Relaxed structures from a DFT study of these cases:
- the reaction C6H6N* + H2O → aniline + OH* at a full inhibitor layer of aniline (bound by aniline → C6H6N* + ½ H2; 2.6 per nm²) on bare Mo(110)
- H2O adsorbed on a full inhibitor layer of aniline (bound by aniline → C6H6N* + ½ H2; 2.6 per nm²) on bare Mo(110)

They can include metastable forms and reference structures, such as a clean host or a free molecule. Learned potentials proposed many of the starting structures, and made any amorphous part.

A slab (C24H26Mo88N4O), relaxed in r2SCAN+rVV10 with the first 44 atoms held:
143
Lattice="12.9631 0 0 -6.1003 11.8623 0 0 0 25" pbc="T T F"
Mo 6.482 0 6
Mo 9.15 0.539 6
Mo 11.819 1.078 6
Mo 1.525 1.618 6
Mo 4.194 2.157 6
Mo 6.863 2.696 6
Mo 9.532 3.235 6
Mo -0.762 3.774 6
Mo 1.906 4.314 6
Mo 4.575 4.853 6
Mo 7.244 5.392 6
Mo -3.05 5.931 6
Mo -0.381 6.47 6
Mo 2.288 7.01 6
Mo 4.957 7.549 6
Mo 7.625 8.088 6
Mo -2.669 8.627 6
Mo 0 9.166 6
Mo 2.669 9.706 6
Mo 5.338 10.245 6
Mo -4.957 10.784 6
Mo -2.288 11.323 6
Mo 0 0 8.223
Mo 2.669 0.539 8.223
Mo 5.338 1.078 8.223
Mo 8.007 1.618 8.223
Mo 10.676 2.157 8.223
Mo 0.381 2.696 8.223
Mo 3.05 3.235 8.223
Mo 5.719 3.774 8.223
Mo 8.388 4.314 8.223
Mo -1.906 4.853 8.223
Mo 0.763 5.392 8.223
Mo 3.431 5.931 8.223
Mo 6.1 6.47 8.223
Mo 8.769 7.01 8.223
Mo -1.525 7.549 8.223
Mo 1.144 8.088 8.223
Mo 3.813 8.627 8.223
Mo 6.482 9.166 8.223
Mo -3.813 9.706 8.223
Mo -1.144 10.245 8.223
Mo 1.525 10.784 8.223
Mo 4.194 11.323 8.223
Mo 11.821 1.065 10.439
Mo 1.516 1.598 10.378
Mo 6.866 2.681 10.441
Mo 9.537 3.232 10.439
Mo 4.587 4.856 10.43
Mo 2.29 6.996 10.439
Mo 4.948 7.529 10.378
Mo -2.665 8.612 10.44
Mo 0.005 9.163 10.438
Mo -4.944 10.787 10.43
Mo 6.474 0.043 10.462
Mo 9.173 0.539 10.515
Mo 4.187 2.156 10.477
Mo -0.791 3.8 10.457
Mo 1.916 4.309 10.472
Mo 7.232 5.408 10.457
Mo -3.057 5.974 10.463
Mo -0.358 6.47 10.516
Mo 7.618 8.087 10.476
Mo 2.64 9.731 10.457
Mo 5.347 10.241 10.472
Mo -2.299 11.34 10.456
Mo 0.496 2.656 12.543
Mo 8.461 4.296 12.532
Mo 3.928 8.587 12.544
Mo -1.071 10.227 12.532
Mo 2.71 0.548 12.608
Mo 3.029 3.254 12.575
Mo 5.64 3.764 12.634
Mo -1.856 4.832 12.604
Mo 3.437 5.922 12.642
Mo 6.143 6.479 12.607
Mo 6.463 9.184 12.572
Mo -3.89 9.696 12.633
Mo 1.57 10.767 12.601
Mo -6.095 11.852 12.642
Mo 7.983 1.696 12.742
Mo 10.754 2.135 12.711
Mo -1.548 7.626 12.742
Mo 1.221 8.068 12.711
Mo 5.329 1.031 12.796
Mo 0.708 5.445 12.757
Mo 8.762 6.962 12.796
Mo 4.14 11.375 12.754
N 7.356 5.888 14.342
N -2.177 11.822 14.342
N -0.7 4.61 14.392
N 2.731 10.546 14.377
C 7.078 4.467 14.482
C 2.797 9.119 14.547
C -2.453 10.401 14.483
C -0.635 3.184 14.562
C 0.781 1.148 14.721
C 0.685 2.604 14.709
C 8.167 3.519 14.69
C 4.216 7.08 14.723
C 4.119 8.537 14.711
C -1.364 9.455 14.69
C 11.279 0.938 14.805
C 6.563 1.629 14.846
C 5.475 2.6 14.812
C 5.745 4.015 14.799
C 1.748 6.873 14.795
C -2.968 7.563 14.842
C 1.619 8.319 14.849
C -4.056 8.534 14.812
C -3.786 9.949 14.799
C 12.594 0.313 14.866
C 7.919 2.117 14.94
C 11.153 2.382 14.854
C 3.064 6.246 14.865
C -1.611 8.051 14.937
H 9.097 3.948 15.044
H -0.435 9.885 15.047
H 1.733 0.756 15.066
H 5.167 6.687 15.067
H 4.52 2.321 15.246
H 1.459 3.195 15.197
H -0.916 5.123 15.248
H 7.952 8.254 15.246
H 4.908 9.134 15.168
H 2.559 11.051 15.246
H 3.944 0.424 15.253
H 10.485 0.375 15.287
H 6.373 0.671 15.318
H 5.041 4.693 15.256
H 0.947 6.308 15.265
H 7.379 6.35 15.255
H -3.16 6.604 15.314
H -4.493 10.626 15.254
H 10.355 2.824 15.433
H 3.147 5.312 15.412
H 0.828 8.763 15.437
H 6.578 11.244 15.417
H -0.905 7.502 15.55
H 8.624 1.563 15.551
H 3.434 9.567 16.848
O 3.337 10.413 17.304
H 3.173 10.183 18.222

A slab (C18H19Mo88N3O), relaxed in r2SCAN+rVV10 with the first 44 atoms held:
129
Lattice="12.9631 0 0 -6.1003 11.8623 0 0 0 25" pbc="T T F"
Mo 6.482 0 6
Mo 9.15 0.539 6
Mo 11.819 1.078 6
Mo 1.525 1.618 6
Mo 4.194 2.157 6
Mo 6.863 2.696 6
Mo 9.532 3.235 6
Mo -0.762 3.774 6
Mo 1.906 4.314 6
Mo 4.575 4.853 6
Mo 7.244 5.392 6
Mo -3.05 5.931 6
Mo -0.381 6.47 6
Mo 2.288 7.01 6
Mo 4.957 7.549 6
Mo 7.625 8.088 6
Mo -2.669 8.627 6
Mo 0 9.166 6
Mo 2.669 9.706 6
Mo 5.338 10.245 6
Mo -4.957 10.784 6
Mo -2.288 11.323 6
Mo 0 0 8.223
Mo 2.669 0.539 8.223
Mo 5.338 1.078 8.223
Mo 8.007 1.618 8.223
Mo 10.676 2.157 8.223
Mo 0.381 2.696 8.223
Mo 3.05 3.235 8.223
Mo 5.719 3.774 8.223
Mo 8.388 4.314 8.223
Mo -1.906 4.853 8.223
Mo 0.763 5.392 8.223
Mo 3.431 5.931 8.223
Mo 6.1 6.47 8.223
Mo 8.769 7.01 8.223
Mo -1.525 7.549 8.223
Mo 1.144 8.088 8.223
Mo 3.813 8.627 8.223
Mo 6.482 9.166 8.223
Mo -3.813 9.706 8.223
Mo -1.144 10.245 8.223
Mo 1.525 10.784 8.223
Mo 4.194 11.323 8.223
Mo 1.496 1.634 10.416
Mo 6.863 2.679 10.442
Mo -0.758 3.794 10.441
Mo 4.597 4.849 10.435
Mo 2.301 6.998 10.418
Mo 4.954 7.522 10.381
Mo -2.671 8.611 10.441
Mo -0.001 9.162 10.433
Mo -4.955 10.803 10.443
Mo -2.302 11.344 10.447
Mo 6.468 0.041 10.459
Mo 9.143 0.522 10.482
Mo 11.805 1.067 10.47
Mo 4.176 2.151 10.495
Mo 9.557 3.238 10.454
Mo 1.921 4.318 10.473
Mo 7.24 5.402 10.46
Mo -3.048 5.961 10.482
Mo -0.379 6.46 10.506
Mo 7.623 8.08 10.47
Mo 2.635 9.728 10.453
Mo 5.338 10.233 10.463
Mo 10.711 2.119 12.549
Mo 8.451 4.311 12.532
Mo 3.928 8.581 12.528
Mo -1.066 10.229 12.513
Mo 0.414 2.67 12.558
Mo 2.989 3.211 12.577
Mo 5.65 3.74 12.642
Mo 0.751 5.426 12.617
Mo 3.466 5.915 12.64
Mo 6.146 6.469 12.619
Mo 6.463 9.194 12.578
Mo -3.886 9.727 12.621
Mo 1.568 10.751 12.602
Mo 6.846 11.86 12.559
Mo 2.665 0.564 12.662
Mo 7.992 1.666 12.726
Mo -1.562 7.597 12.745
Mo 1.228 8.061 12.686
Mo 4.151 11.342 12.73
Mo 5.313 1.026 12.811
Mo -1.822 4.829 12.786
Mo 8.761 6.976 12.768
N 7.438 5.817 14.316
N 3.885 0.028 14.367
N 2.752 10.506 14.373
C 7.179 4.389 14.469
C 2.802 9.074 14.549
C -2.481 10.471 14.501
C 8.269 3.419 14.68
O -1.64 4.681 14.746
C 1.763 6.815 14.742
C 4.23 7.047 14.749
C 4.12 8.497 14.707
C -1.397 9.517 14.688
C 6.606 1.573 14.844
C 5.532 2.562 14.816
C 5.837 3.969 14.799
C -3.024 7.646 14.822
C 1.618 8.264 14.822
C -4.106 8.626 14.804
C -3.82 10.032 14.805
C 7.968 2.034 14.937
C 3.084 6.208 14.855
C -1.655 8.111 14.924
H 9.241 3.778 15.011
H -0.457 9.932 15.04
H 5.18 6.661 15.106
H 0.941 6.223 15.152
H 7.539 6.268 15.229
H 7.893 8.338 15.215
H 4.896 9.108 15.164
H -4.541 10.738 15.195
H 2.592 11.031 15.231
H 3.8 0.51 15.262
H 6.394 0.613 15.304
H 4.583 2.309 15.278
H 5.166 4.661 15.287
H -1.995 5.392 15.288
H -3.248 6.71 15.325
H 3.163 5.248 15.352
H 0.816 8.693 15.407
H 8.692 1.45 15.493
H -0.971 7.554 15.557

A slab (C18H19Mo88N3O), relaxed in r2SCAN+rVV10 with the first 44 atoms held:
129
Lattice="12.9631 0 0 -6.1003 11.8623 0 0 0 25" pbc="T T F"
Mo 6.482 0 6
Mo 9.15 0.539 6
Mo 11.819 1.078 6
Mo 1.525 1.618 6
Mo 4.194 2.157 6
Mo 6.863 2.696 6
Mo 9.532 3.235 6
Mo -0.762 3.774 6
Mo 1.906 4.314 6
Mo 4.575 4.853 6
Mo 7.244 5.392 6
Mo -3.05 5.931 6
Mo -0.381 6.47 6
Mo 2.288 7.01 6
Mo 4.956 7.549 6
Mo 7.625 8.088 6
Mo -2.669 8.627 6
Mo 0 9.166 6
Mo 2.669 9.706 6
Mo 5.338 10.245 6
Mo -4.956 10.784 6
Mo -2.288 11.323 6
Mo 0 0 8.223
Mo 2.669 0.539 8.223
Mo 5.338 1.078 8.223
Mo 8.007 1.618 8.223
Mo 10.676 2.157 8.223
Mo 0.381 2.696 8.223
Mo 3.05 3.235 8.223
Mo 5.719 3.774 8.223
Mo 8.388 4.314 8.223
Mo -1.906 4.853 8.223
Mo 0.763 5.392 8.223
Mo 3.431 5.931 8.223
Mo 6.1 6.47 8.223
Mo 8.769 7.01 8.223
Mo -1.525 7.549 8.223
Mo 1.144 8.088 8.223
Mo 3.813 8.627 8.223
Mo 6.482 9.166 8.223
Mo -3.813 9.706 8.223
Mo -1.144 10.245 8.223
Mo 1.525 10.784 8.223
Mo 4.194 11.323 8.223
Mo 1.51 1.635 10.407
Mo 6.858 2.674 10.443
Mo 4.6 4.847 10.437
Mo 2.304 7.002 10.421
Mo 4.96 7.524 10.377
Mo -0.002 9.158 10.439
Mo 2.631 9.727 10.448
Mo -4.954 10.807 10.443
Mo 6.459 0.031 10.475
Mo 9.136 0.517 10.47
Mo 11.813 1.075 10.481
Mo 4.181 2.15 10.494
Mo 9.543 3.219 10.455
Mo -0.762 3.801 10.47
Mo 1.924 4.309 10.478
Mo 7.245 5.407 10.457
Mo -3.043 5.963 10.46
Mo -0.35 6.475 10.455
Mo 7.635 8.085 10.475
Mo -2.663 8.611 10.452
Mo 5.339 10.24 10.452
Mo -2.3 11.342 10.46
Mo 8.432 4.319 12.527
Mo 3.939 8.593 12.512
Mo 2.636 0.582 12.646
Mo 10.657 2.061 12.591
Mo 0.392 2.732 12.639
Mo 2.955 3.236 12.585
Mo 5.661 3.76 12.648
Mo -1.796 4.883 12.613
Mo 0.816 5.493 12.623
Mo 3.483 5.928 12.645
Mo 6.165 6.483 12.62
Mo 6.462 9.197 12.578
Mo -3.867 9.731 12.634
Mo -1.078 10.224 12.574
Mo 1.564 10.754 12.609
Mo 6.843 11.859 12.556
Mo 7.994 1.669 12.725
Mo -1.545 7.503 12.708
Mo 1.234 8.084 12.697
Mo 4.163 11.368 12.727
Mo 5.279 1.057 12.822
Mo 8.786 6.975 12.778
O -1.275 3.245 14.055
N 7.462 5.854 14.33
N 3.82 0.153 14.39
N 2.798 10.556 14.367
C 7.194 4.429 14.482
C 2.847 9.127 14.547
C -2.474 10.593 14.551
C 8.275 3.455 14.687
C 4.247 7.082 14.746
C 4.161 8.534 14.688
C 5.536 2.605 14.813
C 5.847 4.013 14.803
C 1.775 6.886 14.774
C -2.857 7.74 14.808
C 1.659 8.336 14.834
C -3.998 8.647 14.811
C -1.333 9.74 14.773
C -3.798 10.069 14.809
C 6.607 1.613 14.853
C 7.97 2.067 14.941
C 3.091 6.262 14.866
C -1.516 8.296 14.861
H -1.251 3.099 15.005
H 9.236 3.822 15.038
H 5.194 6.686 15.1
H 4.948 9.138 15.137
H 0.952 6.313 15.205
H 7.549 6.309 15.243
H 8.027 8.303 15.237
H -0.461 10.199 15.229
H -4.565 10.729 15.194
H 2.621 11.078 15.224
H 3.674 0.66 15.263
H 6.39 0.655 15.314
H 4.59 2.357 15.279
H 5.18 4.703 15.299
H -2.984 6.787 15.312
H 3.165 5.298 15.357
H -0.801 7.731 15.447
H 0.857 8.802 15.388
H 8.69 1.476 15.493
